Relaxed structures from a DFT study of these cases:
- tetrakis(dimethylamido)hafnium adsorbed on a full inhibitor layer of HCOOH (bound by HCOOH → CHO2* + ½ H2; 7.6 per nm²) on bare Ru(0001)
- the reaction Hf(NMe2)4 → C8H23HfN4* + H* (by C-H scission; Hf(NMe2)4 = tetrakis(dimethylamido)hafnium) at a full inhibitor layer of HCOOH (bound by HCOOH → CHO2* + ½ H2; 7.6 per nm²) on bare Ru(0001)
- the reaction [CHO2]* + Hf(NMe2)4 → NMe2* + [CHO2]Hf(NMe2)3* (Hf(NMe2)4 = tetrakis(dimethylamido)hafnium) at a full inhibitor layer of HCOOH (bound by HCOOH → CHO2* + ½ H2; 7.6 per nm²) on bare Ru(0001)
- the reaction Hf(NMe2)4 → Hf(NMe2)3* + NMe2* (Hf(NMe2)4 = tetrakis(dimethylamido)hafnium) at a full inhibitor layer of HCOOH (bound by HCOOH → CHO2* + ½ H2; 7.6 per nm²) on bare Ru(0001)
- tetrakis(dimethylamido)hafnium adsorbed on a full inhibitor layer of HCOOH (bound by HCOOH → CHO2* + ½ H2; 7.6 per nm²), less one molecule per cell, on bare Ru(0001)
- the reaction Hf(NMe2)4 → C8H23HfN4* + H* (by C-H scission; Hf(NMe2)4 = tetrakis(dimethylamido)hafnium) at a full inhibitor layer of HCOOH (bound by HCOOH → CHO2* + ½ H2; 7.6 per nm²), less one molecule per cell, on bare Ru(0001)
- the reaction Hf(NMe2)4 → Hf(NMe2)3* + NMe2* (Hf(NMe2)4 = tetrakis(dimethylamido)hafnium) at a full inhibitor layer of HCOOH (bound by HCOOH → CHO2* + ½ H2; 7.6 per nm²), less one molecule per cell, on bare Ru(0001)
- the reaction [CHO2]* + Hf(NMe2)4 → NMe2* + [CHO2]Hf(NMe2)3* (Hf(NMe2)4 = tetrakis(dimethylamido)hafnium) at a full inhibitor layer of HCOOH (bound by HCOOH → CHO2* + ½ H2; 7.6 per nm²), less one molecule per cell, on bare Ru(0001)

They can include metastable forms and reference structures, such as a clean host or a free molecule. Learned potentials proposed many of the starting structures, and made any amorphous part.

A slab (C19H35HfN4O22Ru100), relaxed in r2SCAN+rVV10 with the first 50 atoms held:
181
Lattice="13.485 0 0 -6.7425 11.6784 0 0 0 30" pbc="T T F"
Ru 0 1.557 6
Ru 2.697 1.557 6
Ru 5.394 1.557 6
Ru 8.091 1.557 6
Ru 10.788 1.557 6
Ru -1.349 3.893 6
Ru 1.348 3.893 6
Ru 4.045 3.893 6
Ru 6.742 3.893 6
Ru 9.439 3.893 6
Ru -2.697 6.229 6
Ru 0 6.229 6
Ru 2.697 6.229 6
Ru 5.394 6.229 6
Ru 8.091 6.229 6
Ru -4.046 8.564 6
Ru -1.349 8.564 6
Ru 1.348 8.564 6
Ru 4.045 8.564 6
Ru 6.742 8.564 6
Ru -5.394 10.9 6
Ru -2.697 10.9 6
Ru 0 10.9 6
Ru 2.697 10.9 6
Ru 5.394 10.9 6
Ru 1.348 0.779 8.126
Ru 4.045 0.779 8.126
Ru 6.742 0.779 8.126
Ru 9.439 0.779 8.126
Ru 12.136 0.779 8.126
Ru 0 3.114 8.126
Ru 2.697 3.114 8.126
Ru 5.394 3.114 8.126
Ru 8.091 3.114 8.126
Ru 10.788 3.114 8.126
Ru -1.349 5.45 8.126
Ru 1.348 5.45 8.126
Ru 4.045 5.45 8.126
Ru 6.742 5.45 8.126
Ru 9.439 5.45 8.126
Ru -2.697 7.786 8.126
Ru 0 7.786 8.126
Ru 2.697 7.786 8.126
Ru 5.394 7.786 8.126
Ru 8.091 7.786 8.126
Ru -4.046 10.121 8.126
Ru -1.349 10.121 8.126
Ru 1.348 10.121 8.126
Ru 4.045 10.121 8.126
Ru 6.742 10.121 8.126
Ru 5.392 1.544 10.234
Ru 2.693 1.554 10.248
Ru 5.403 6.219 10.248
Ru 1.347 8.572 10.245
Ru -2.712 10.904 10.243
Ru 0.008 1.559 10.255
Ru 8.09 1.55 10.265
Ru 10.789 1.561 10.257
Ru -1.351 3.892 10.255
Ru 1.345 3.902 10.262
Ru 4.038 3.891 10.251
Ru 6.75 3.886 10.263
Ru 9.43 3.887 10.273
Ru -2.696 6.223 10.258
Ru 0.008 6.231 10.258
Ru 2.703 6.226 10.252
Ru 8.092 6.224 10.26
Ru -4.05 8.561 10.255
Ru -1.346 8.554 10.251
Ru 4.045 8.564 10.25
Ru 6.74 8.56 10.257
Ru -5.392 10.897 10.26
Ru 0.015 10.91 10.25
Ru 2.695 10.908 10.258
Ru 5.395 10.9 10.256
Ru 2.686 7.797 12.246
Ru -1.341 10.119 12.244
Ru 1.367 0.738 12.304
Ru 4.097 0.766 12.296
Ru 6.654 0.79 12.326
Ru 9.47 0.779 12.304
Ru 12.131 0.79 12.286
Ru 0.01 3.119 12.294
Ru 2.664 3.102 12.302
Ru 5.377 3.111 12.259
Ru 8.072 3.081 12.339
Ru 10.788 3.144 12.299
Ru 4.054 5.446 12.288
Ru 6.753 5.447 12.3
Ru 9.462 5.434 12.3
Ru -1.299 5.48 12.295
Ru 1.404 5.483 12.305
Ru -2.715 7.795 12.29
Ru 0.002 7.797 12.292
Ru 5.358 7.79 12.288
Ru 8.067 7.756 12.3
Ru -4.029 10.094 12.302
Ru 1.348 10.128 12.309
Ru 4.047 10.092 12.29
Ru 6.758 10.128 12.294
N 5.313 0.843 14.018
H 5.299 3.023 14.256
O 1.304 0.502 14.378
O 9.758 0.762 14.356
O 11.997 0.817 14.359
O 2.389 3.039 14.377
O 0.143 3.126 14.36
O 10.805 3.4 14.365
O 9.636 5.318 14.37
O 3.976 5.431 14.371
O 6.823 5.571 14.364
O -1.088 5.708 14.368
O 1.747 5.73 14.401
O 7.913 7.542 14.372
O -0.102 7.73 14.372
O -2.815 7.934 14.375
O 5.172 7.921 14.376
O -3.943 9.869 14.38
O 4.093 9.887 14.376
O 6.859 10.269 14.369
H -1.365 10.422 14.408
O 1.191 10.389 14.351
O 7.943 2.853 14.471
C 5.107 2.062 14.799
C 10.88 0.768 14.922
C 1.254 3.034 14.925
C 10.307 4.411 14.916
C 2.875 5.582 14.944
C 7.36 6.557 14.925
C -0.609 6.72 14.93
C -3.425 8.872 14.939
C 4.68 8.925 14.938
C -6.046 11.23 14.931
C -1.491 11.389 14.932
H 4.08 2.116 15.156
H 1.955 8.728 15.227
C 1.622 9.768 15.345
H -2.457 11.368 15.444
C 8.291 2.314 15.53
H 5.808 2.103 15.631
H -0.675 11.437 15.655
H 10.872 0.728 16.023
H 1.244 2.966 16.022
H 10.447 4.495 16.004
H 2.894 5.597 16.044
H 7.345 6.559 16.023
H -0.629 6.729 16.028
H -3.481 8.836 16.036
H 4.728 8.957 16.036
H -6.065 11.237 16.03
O 7.695 1.34 16.091
H 9.14 2.737 16.091
O 1.662 10.265 16.501
H 6.905 3.406 17.34
Hf 8.026 0.237 17.847
H 4.863 10.487 18.033
H -0.894 8.83 18.051
H 3.333 9.611 18.214
C 7.026 3.306 18.42
H -2.312 10.846 18.387
H 11.685 1.2 18.541
H 0.818 8.922 18.489
N 9.939 0.002 18.556
C 3.928 10.432 18.617
N -0.212 10.749 18.634
C -0.172 9.307 18.738
N 7.522 2.002 18.778
H 7.7 4.109 18.76
H 6.045 3.505 18.882
H 5.199 0.662 18.956
C -1.511 11.251 19.029
C 10.743 1.081 19.101
H 10.202 2.027 19.056
H 4.211 10.177 19.649
H -0.422 8.97 19.755
H 11.02 0.893 20.149
H -1.76 10.969 20.064
C 7.603 1.872 20.224
H 7.977 0.884 20.513
H 6.618 2.001 20.699
H 8.282 2.619 20.664

A slab (C19H35HfN4O22Ru100), relaxed in r2SCAN+rVV10 with the first 50 atoms held:
181
Lattice="13.485 0 0 -6.7425 11.6784 0 0 0 30" pbc="T T F"
Ru 0 1.557 6
Ru 2.697 1.557 6
Ru 5.394 1.557 6
Ru 8.091 1.557 6
Ru 10.788 1.557 6
Ru -1.349 3.893 6
Ru 1.348 3.893 6
Ru 4.045 3.893 6
Ru 6.742 3.893 6
Ru 9.439 3.893 6
Ru -2.697 6.229 6
Ru 0 6.229 6
Ru 2.697 6.229 6
Ru 5.394 6.229 6
Ru 8.091 6.229 6
Ru -4.046 8.564 6
Ru -1.349 8.564 6
Ru 1.348 8.564 6
Ru 4.045 8.564 6
Ru 6.742 8.564 6
Ru -5.394 10.9 6
Ru -2.697 10.9 6
Ru 0 10.9 6
Ru 2.697 10.9 6
Ru 5.394 10.9 6
Ru 1.348 0.779 8.126
Ru 4.045 0.779 8.126
Ru 6.742 0.779 8.126
Ru 9.439 0.779 8.126
Ru 12.136 0.779 8.126
Ru 0 3.114 8.126
Ru 2.697 3.114 8.126
Ru 5.394 3.114 8.126
Ru 8.091 3.114 8.126
Ru 10.788 3.114 8.126
Ru -1.349 5.45 8.126
Ru 1.348 5.45 8.126
Ru 4.045 5.45 8.126
Ru 6.742 5.45 8.126
Ru 9.439 5.45 8.126
Ru -2.697 7.786 8.126
Ru 0 7.786 8.126
Ru 2.697 7.786 8.126
Ru 5.394 7.786 8.126
Ru 8.091 7.786 8.126
Ru -4.046 10.121 8.126
Ru -1.349 10.121 8.126
Ru 1.348 10.121 8.126
Ru 4.045 10.121 8.126
Ru 6.742 10.121 8.126
Ru 5.396 1.541 10.239
Ru 8.09 1.552 10.243
Ru 4.044 3.887 10.244
Ru 6.752 3.894 10.249
Ru 0.017 10.906 10.25
Ru 0.002 1.555 10.26
Ru 2.698 1.554 10.255
Ru 10.788 1.557 10.257
Ru -1.352 3.887 10.252
Ru 1.345 3.888 10.253
Ru 9.44 3.894 10.253
Ru -2.698 6.226 10.259
Ru 0.002 6.236 10.251
Ru 2.704 6.227 10.253
Ru 5.399 6.223 10.253
Ru 8.091 6.232 10.26
Ru -4.049 8.565 10.261
Ru -1.348 8.555 10.252
Ru 1.351 8.575 10.26
Ru 4.035 8.56 10.262
Ru 6.741 8.563 10.261
Ru -5.391 10.898 10.264
Ru -2.709 10.91 10.251
Ru 2.69 10.907 10.262
Ru 5.395 10.899 10.261
Ru 1.357 5.443 12.245
Ru -1.337 10.123 12.248
Ru 1.366 0.75 12.305
Ru 4.108 0.789 12.322
Ru 6.671 0.804 12.334
Ru 9.437 0.798 12.303
Ru 12.103 0.786 12.302
Ru 0.017 3.114 12.299
Ru 2.676 3.119 12.3
Ru 5.412 3.116 12.255
Ru 8.076 3.105 12.265
Ru 10.777 3.141 12.294
Ru 4.048 5.433 12.287
Ru 9.449 5.426 12.302
Ru -1.308 5.47 12.288
Ru 6.754 5.451 12.302
Ru 2.679 7.73 12.302
Ru -2.713 7.798 12.297
Ru -0.003 7.787 12.295
Ru 5.371 7.808 12.299
Ru 8.071 7.762 12.307
Ru -4.02 10.105 12.31
Ru 1.343 10.129 12.321
Ru 4.04 10.096 12.291
Ru 6.763 10.139 12.303
N 5.372 0.924 14.032
H 5.236 3.122 14.213
O 1.164 10.39 14.34
O 1.3 0.562 14.373
O 11.878 0.828 14.357
O 9.626 0.853 14.358
O 2.466 3.137 14.382
O 0.213 3.182 14.368
O 10.728 3.343 14.363
O 9.559 5.255 14.386
O 3.96 5.45 14.367
O -1.082 5.65 14.361
O 6.82 5.588 14.374
O 2.591 7.232 14.374
O 7.937 7.545 14.374
O -0.09 7.67 14.376
O -2.804 7.944 14.38
O 5.262 8.016 14.381
O -3.894 9.904 14.39
O 4.075 9.918 14.356
O 6.872 10.32 14.375
H -1.309 10.53 14.504
C 5.405 2.175 14.792
C 10.752 0.843 14.924
C 1.332 3.121 14.932
C 10.183 4.314 14.938
C 3.265 6.321 14.932
C 7.368 6.573 14.932
C -0.621 6.673 14.928
C -3.383 8.902 14.948
C 4.687 8.986 14.936
C -6.046 11.291 14.934
C -1.405 11.509 15
H 6.366 2.29 15.304
C 1.568 9.921 15.438
H 4.582 2.207 15.514
H 1.974 8.907 15.459
H -2.356 11.523 15.541
H -0.565 11.587 15.699
H 10.737 0.856 16.018
H 1.324 3.075 16.03
H 10.243 4.332 16.034
H 3.222 6.285 16.031
H 7.35 6.583 16.03
H -0.669 6.686 16.024
H -3.42 8.875 16.045
H 4.671 9.013 16.033
H -6.072 11.311 16.031
O 1.463 10.581 16.499
H -0.206 8.931 17.147
H 5.865 10.271 17.318
H 8.177 2.512 17.774
H 0.135 7.324 17.826
H 11.757 0.033 17.92
O 9.577 1.031 17.882
H 5.034 8.046 17.945
C 8.4 1.462 18.024
C -0.086 8.376 18.077
C 5.255 10.672 18.146
O 7.475 0.721 18.449
N 4.056 9.89 18.35
H -1.058 8.368 18.599
Hf 2.14 10.61 18.593
C 4.404 8.529 18.713
H 3.509 7.918 18.842
N 0.955 8.937 18.905
H 5.904 10.662 19.037
H 4.981 8.492 19.651
H 1.27 7.1 19.91
C 1.053 8.159 20.128
N 2.303 11.051 20.606
H 0.11 8.177 20.696
H 1.842 8.544 20.773
H 4.38 10.895 20.81
H 0.222 11.265 20.791
C 3.498 11.115 21.411
C 1.127 11.337 21.397
H 7.904 0.67 21.829
H 10.375 0.432 21.862
H 3.463 10.396 22.245
H 1.031 10.632 22.238
